Relaxed structures from a DFT study of cyclo[C(C(C)(CH2))CH(O)CHC(C)CHCH] adsorbed on Ru(0001)

They can include metastable forms and reference structures, such as a clean host or a free molecule. Learned potentials proposed many of the starting structures, and made any amorphous part.

A slab (C10H6ORu100), relaxed in rev-vdW-DF2 with the first 50 atoms held:
117
Lattice="13.5531 0 0 -6.7765 11.7373 0 0 0 22.5" pbc="T T F"
Ru 0 1.565 6
Ru 2.711 1.565 6
Ru 5.421 1.565 6
Ru 8.132 1.565 6
Ru 10.842 1.565 6
Ru -1.355 3.912 6
Ru 1.355 3.912 6
Ru 4.066 3.912 6
Ru 6.777 3.912 6
Ru 9.487 3.912 6
Ru -2.711 6.26 6
Ru 0 6.26 6
Ru 2.711 6.26 6
Ru 5.421 6.26 6
Ru 8.132 6.26 6
Ru -4.066 8.607 6
Ru -1.355 8.607 6
Ru 1.355 8.607 6
Ru 4.066 8.607 6
Ru 6.776 8.607 6
Ru -5.421 10.955 6
Ru -2.711 10.955 6
Ru 0 10.955 6
Ru 2.711 10.955 6
Ru 5.421 10.955 6
Ru 1.355 0.782 8.138
Ru 4.066 0.782 8.138
Ru 6.777 0.782 8.138
Ru 9.487 0.782 8.138
Ru 12.198 0.782 8.138
Ru 0 3.13 8.138
Ru 2.711 3.13 8.138
Ru 5.421 3.13 8.138
Ru 8.132 3.13 8.138
Ru 10.843 3.13 8.138
Ru -1.355 5.477 8.138
Ru 1.355 5.477 8.138
Ru 4.066 5.477 8.138
Ru 6.777 5.477 8.138
Ru 9.487 5.477 8.138
Ru -2.711 7.825 8.138
Ru 0 7.825 8.138
Ru 2.711 7.825 8.138
Ru 5.421 7.825 8.138
Ru 8.132 7.825 8.138
Ru -4.066 10.172 8.138
Ru -1.355 10.172 8.138
Ru 1.355 10.172 8.138
Ru 4.066 10.172 8.138
Ru 6.777 10.172 8.138
Ru 0.013 6.272 10.232
Ru 8.117 6.272 10.235
Ru 0.003 1.563 10.259
Ru 2.716 1.556 10.268
Ru 5.42 1.561 10.272
Ru 8.126 1.556 10.272
Ru 10.844 1.562 10.271
Ru -1.355 3.903 10.298
Ru 1.345 3.896 10.273
Ru 4.071 3.912 10.263
Ru 6.781 3.913 10.279
Ru 9.495 3.902 10.279
Ru -2.724 6.28 10.312
Ru 2.717 6.281 10.257
Ru 5.429 6.258 10.268
Ru -4.055 8.606 10.276
Ru -1.356 8.592 10.3
Ru 1.344 8.602 10.292
Ru 4.065 8.622 10.277
Ru 6.764 8.608 10.268
Ru -0.002 10.95 10.279
Ru -5.417 10.957 10.278
Ru -2.703 10.953 10.271
Ru 2.709 10.956 10.28
Ru 5.418 10.969 10.275
Ru 1.379 0.777 12.334
Ru 4.076 0.775 12.348
Ru 6.761 0.769 12.337
Ru 9.471 0.759 12.333
Ru 12.209 0.78 12.334
Ru 2.744 3.119 12.33
Ru 5.433 3.135 12.34
Ru 8.115 3.071 12.33
Ru 1.535 5.421 12.334
Ru 4.079 5.486 12.333
Ru 5.384 7.85 12.331
Ru 2.752 7.853 12.338
Ru -4.065 10.197 12.343
Ru 1.354 10.169 12.345
Ru 4.075 10.189 12.338
Ru 6.766 10.195 12.337
Ru 0.05 3.138 12.419
Ru 10.853 3.105 12.398
Ru -1.396 5.448 12.389
Ru 6.666 5.438 12.4
Ru 9.448 5.443 12.41
Ru 0.017 7.886 12.44
Ru 8.085 7.997 12.36
Ru -1.35 10.168 12.351
Ru -2.736 7.816 12.527
C 0.24 6.237 13.559
C 7.882 6.457 13.571
O 10.984 3.16 14.389
C -0.418 5.222 14.367
C 9.018 6.213 14.412
C 0.218 3.898 14.507
C 9.373 4.85 14.584
C -1.808 5.508 14.568
C -3.557 7.297 14.63
C -2.201 6.927 14.681
H 1.266 3.958 14.825
H 8.576 4.117 14.761
C 10.753 4.417 14.993
H -0.357 3.164 15.084
H -1.462 7.628 15.073
H -3.906 8.241 15.052
H 10.821 4.268 16.095

A slab (C10H6ORu100), relaxed in rev-vdW-DF2 with the first 50 atoms held:
117
Lattice="13.5531 0 0 -6.7765 11.7373 0 0 0 22.5" pbc="T T F"
Ru 0 1.565 6
Ru 2.711 1.565 6
Ru 5.421 1.565 6
Ru 8.132 1.565 6
Ru 10.842 1.565 6
Ru -1.355 3.912 6
Ru 1.355 3.912 6
Ru 4.066 3.912 6
Ru 6.777 3.912 6
Ru 9.487 3.912 6
Ru -2.711 6.26 6
Ru 0 6.26 6
Ru 2.711 6.26 6
Ru 5.421 6.26 6
Ru 8.132 6.26 6
Ru -4.066 8.607 6
Ru -1.355 8.607 6
Ru 1.355 8.607 6
Ru 4.066 8.607 6
Ru 6.776 8.607 6
Ru -5.421 10.955 6
Ru -2.711 10.955 6
Ru 0 10.955 6
Ru 2.711 10.955 6
Ru 5.421 10.955 6
Ru 1.355 0.782 8.138
Ru 4.066 0.782 8.138
Ru 6.777 0.782 8.138
Ru 9.487 0.782 8.138
Ru 12.198 0.782 8.138
Ru 0 3.13 8.138
Ru 2.711 3.13 8.138
Ru 5.421 3.13 8.138
Ru 8.132 3.13 8.138
Ru 10.843 3.13 8.138
Ru -1.355 5.477 8.138
Ru 1.355 5.477 8.138
Ru 4.066 5.477 8.138
Ru 6.777 5.477 8.138
Ru 9.487 5.477 8.138
Ru -2.711 7.825 8.138
Ru 0 7.825 8.138
Ru 2.711 7.825 8.138
Ru 5.421 7.825 8.138
Ru 8.132 7.825 8.138
Ru -4.066 10.172 8.138
Ru -1.355 10.172 8.138
Ru 1.355 10.172 8.138
Ru 4.066 10.172 8.138
Ru 6.777 10.172 8.138
Ru 10.833 1.58 10.245
Ru 4.06 8.587 10.245
Ru 5.429 10.945 10.249
Ru 0.037 1.579 10.253
Ru 2.728 1.565 10.278
Ru 5.442 1.557 10.294
Ru 8.117 1.574 10.255
Ru -1.352 3.929 10.256
Ru 1.364 3.921 10.268
Ru 4.063 3.914 10.283
Ru 6.776 3.903 10.268
Ru 9.488 3.905 10.302
Ru -2.712 6.272 10.273
Ru -0.007 6.266 10.277
Ru 2.709 6.26 10.271
Ru 5.424 6.25 10.275
Ru 8.134 6.252 10.279
Ru -4.067 8.632 10.296
Ru -1.364 8.614 10.281
Ru 1.342 8.6 10.264
Ru 6.789 8.599 10.279
Ru -5.42 10.938 10.27
Ru -2.736 10.948 10.304
Ru 2.689 10.925 10.253
Ru -0.005 10.977 10.307
Ru 12.261 0.838 12.268
Ru 5.391 3.147 12.342
Ru 0.01 3.221 12.314
Ru 2.741 3.16 12.337
Ru -1.373 5.518 12.335
Ru 1.358 5.493 12.335
Ru 4.072 5.471 12.339
Ru 6.797 5.458 12.345
Ru 9.484 5.502 12.341
Ru -0.013 7.819 12.341
Ru 2.685 7.81 12.324
Ru 5.414 7.757 12.32
Ru 8.136 7.767 12.345
Ru 1.318 10.106 12.331
Ru 4.059 10.101 12.294
Ru 9.593 0.688 12.368
Ru 4.147 0.81 12.351
Ru 10.86 3.118 12.391
Ru 8.149 3.19 12.425
Ru -2.725 7.859 12.355
Ru -1.376 10.187 12.362
Ru 6.818 0.778 12.505
Ru 1.381 0.923 12.458
Ru 6.607 10.096 12.453
Ru -4.117 10.196 12.498
C 8.357 1.632 13.692
C -5.674 10.992 13.654
O 5.068 10.104 14.099
C 0.512 0.388 14.399
C 12.56 0.674 14.383
C 9.645 1.378 14.397
C 12.074 2.04 14.445
C 10.103 0.016 14.486
C 10.68 2.446 14.49
C 1.484 1.393 14.678
H -0.758 2.839 14.676
H 2.596 10.988 14.767
C 4.781 11.343 14.795
H 2.482 1.068 14.976
H 10.43 3.363 15.033
H 1.19 2.373 15.059
H 4.882 11.11 15.877
